Relaxed crystal structures

CaNiSi (Pnma), relaxed in r2SCAN:
{"group": "Pnma", "cell": {"a": 6.969, "b": 4.039, "c": 8.137}, "sites": [["Ca", "4c", -0.0001, 0.25, 0.6949], ["Ni", "4c", 0.1229, 0.25, 0.0316], ["Si", "4c", 0.8034, 0.25, 0.0702]]}

BaNiN (Pnma), relaxed in r2SCAN:
{"group": "Pnma", "cell": {"a": 9.499, "b": 4.762, "c": 5.392}, "sites": [["Ba", "4c", 0.8419, 0.25, 0.5294], ["Ni", "4a", 0, 0, 0], ["N", "4c", 0.0756, 0.25, 0.217]]}

SrNiSi (Pnma), relaxed in r2SCAN:
{"group": "Pnma", "cell": {"a": 5.712, "b": 4.074, "c": 11.336}, "sites": [["Sr", "4c", 0.6171, 0.25, 0.1461], ["Ni", "4c", 0.0991, 0.25, 0.0455], ["Si", "4c", 0.8732, 0.25, 0.8792]]}

BaNiSi (Pnma), relaxed in r2SCAN:
{"group": "Pnma", "cell": {"a": 7.634, "b": 4.109, "c": 9.773}, "sites": [["Ba", "4c", -0.0093, 0.25, 0.7003], ["Ni", "4c", 0.1039, 0.25, 0.0181], ["Si", "4c", 0.812, 0.25, 0.0384]]}

BaNiGe (Pnma), relaxed in r2SCAN:
{"group": "Pnma", "cell": {"a": 7.733, "b": 4.188, "c": 9.739}, "sites": [["Ba", "4c", -0.0101, 0.25, 0.7031], ["Ni", "4c", 0.1014, 0.25, 0.0179], ["Ge", "4c", 0.8041, 0.25, 0.0424]]}

SrNiSi (Pnma), relaxed in r2SCAN:
{"group": "Pnma", "cell": {"a": 7.315, "b": 4.078, "c": 9.133}, "sites": [["Sr", "4c", -0.0065, 0.25, 0.6993], ["Ni", "4c", 0.1103, 0.25, 0.0197], ["Si", "4c", 0.8061, 0.25, 0.048]]}

RaNiSi (Pnma), relaxed in r2SCAN:
{"group": "Pnma", "cell": {"a": 7.845, "b": 4.141, "c": 10.013}, "sites": [["Ra", "4c", -0.0109, 0.25, 0.6999], ["Ni", "4c", 0.1008, 0.25, 0.0174], ["Si", "4c", 0.8165, 0.25, 0.035]]}

RaNiSi (C2/m), relaxed in r2SCAN:
{"group": "C2/m", "cell": {"a": 7.971, "b": 10.056, "c": 4.162, "beta": 106.01}, "sites": [["Ra", "4g", 0, 0.1937, 0], ["Ni", "4i", 0.4035, 0, 0.2006], ["Si", "4i", 0.3005, 0, 0.6441]]}

RaNiSi (Pnma), relaxed in r2SCAN:
{"group": "Pnma", "cell": {"a": 6.194, "b": 4.134, "c": 12.283}, "sites": [["Ra", "4c", 0.6133, 0.25, 0.1501], ["Ni", "4c", 0.0941, 0.25, 0.0404], ["Si", "4c", 0.8815, 0.25, 0.8908]]}

RaNiSi (P4/nmm), relaxed in r2SCAN:
{"group": "P4/nmm", "origin": 2, "cell": {"a": 4.091, "c": 10.271}, "sites": [["Ra", "2c", 0.25, 0.25, 0.717], ["Ni", "2a", 0.75, 0.25, 0], ["Si", "2c", 0.25, 0.25, 0.0993]]}
